Relaxed surfaces of RuIr3O8 (Immm)

Miller indices refer to the conventional cell with roughly a = 6.4 Å, b = 6.4 Å, c = 6.4 Å. A slab's termination, or an adsorbate's site, needn't be the most stable one. Unless it was free, the lattice is the bulk crystal's, which may come from another functional.

A (211) slab with S added as an adsorbate (Ir24O64Ru8S, net moment 3.6 μB), relaxed in r2SCAN with the first 48 atoms held:
97
Lattice="-5.4774 8.9724 0 -5.4865 -8.9724 0 0 0 23.7515" pbc="T T F"
O -5.266 -8.09 6.03
O -5.261 -3.602 6.044
O -8.003 -3.157 6.041
O -2.521 -3.157 6.041
O -5.261 0.882 6.03
O -8.004 1.351 6.032
O -2.522 1.351 6.032
O -5.257 5.37 6.044
Ir -6.482 -6.836 6.794
Ru -3.735 -4.364 6.78
Ir -6.478 -2.355 6.785
Ir -9.215 0.103 6.792
Ir -3.733 0.103 6.792
Ir -6.477 2.137 6.794
Ru -3.73 4.609 6.78
Ir -6.474 6.617 6.785
O -4.833 -5.857 7.53
O -7.577 -5.376 7.543
O -4.845 -1.362 7.542
O -7.591 -0.885 7.539
O -2.109 -0.885 7.539
O -4.828 3.116 7.53
O -7.573 3.597 7.543
O -4.841 7.611 7.542
O -6.21 -7.596 8.579
O -3.482 -3.632 8.555
O -6.221 -3.088 8.586
O -8.941 0.851 8.585
O -3.459 0.851 8.585
O -6.206 1.376 8.579
O -3.478 5.34 8.555
O -6.216 5.885 8.586
Ir -4.609 -6.712 9.318
Ir -7.35 -4.51 9.325
Ir -4.6 -2.221 9.336
Ru -7.344 -0.026 9.327
Ru -1.862 -0.026 9.327
Ir -4.605 2.261 9.318
Ir -7.346 4.462 9.325
Ir -4.596 6.752 9.336
O -5.732 -5.34 10.126
O -8.467 -1.39 10.131
O -2.985 -1.39 10.131
O -5.728 -0.852 10.129
O -8.468 3.09 10.13
O -2.986 3.09 10.13
O -5.727 3.632 10.126
O -5.723 8.121 10.129
O -7.149 -3.639 11.118
O -4.4 -3.1 11.122
O -1.667 0.847 11.125
O -7.15 0.856 11.132
O -9.887 1.395 11.125
O -4.405 1.389 11.118
O -7.137 5.334 11.12
O -4.409 5.864 11.124
Ru -5.535 -4.467 11.92
Ir -8.284 -2.275 11.913
Ir -2.77 -2.253 11.902
Ir -5.528 0.012 11.914
Ir -0.058 0.02 11.921
Ir -2.787 2.215 11.937
Ru -5.528 4.492 11.923
Ir -8.283 2.221 11.956
O -6.68 -5.869 12.683
O -3.977 -5.371 12.709
O -6.666 -1.404 12.655
O -1.136 -1.382 12.697
O -9.394 -0.851 12.689
O -3.903 -0.852 12.679
O -6.685 3.109 12.701
O -3.928 3.619 12.667
O -5.322 -8.084 13.708
O -5.326 -3.592 13.702
O -8.053 -3.124 13.707
O -2.594 -3.139 13.655
O -5.285 0.852 13.688
O -2.562 1.363 13.73
O -5.303 5.293 13.721
O -8.065 1.365 13.764
Ir -6.334 2.285 14.441
Ir -6.379 -6.61 14.472
Ir -3.722 -4.506 14.492
Ir -6.432 -2.118 14.462
Ru -9.226 -0.191 14.497
Ru -3.654 -0.14 14.464
Ir -3.654 4.366 14.462
Ir -6.516 6.644 14.553
O -7.6 -5.353 15.227
O -4.905 -1.315 15.201
O -7.665 -0.904 15.222
O -2.2 -0.934 15.235
O -4.834 3.099 15.229
O -4.924 7.588 15.233
O -4.874 -5.812 15.259
O -7.51 3.73 15.32
S -7.253 5.16 16.174
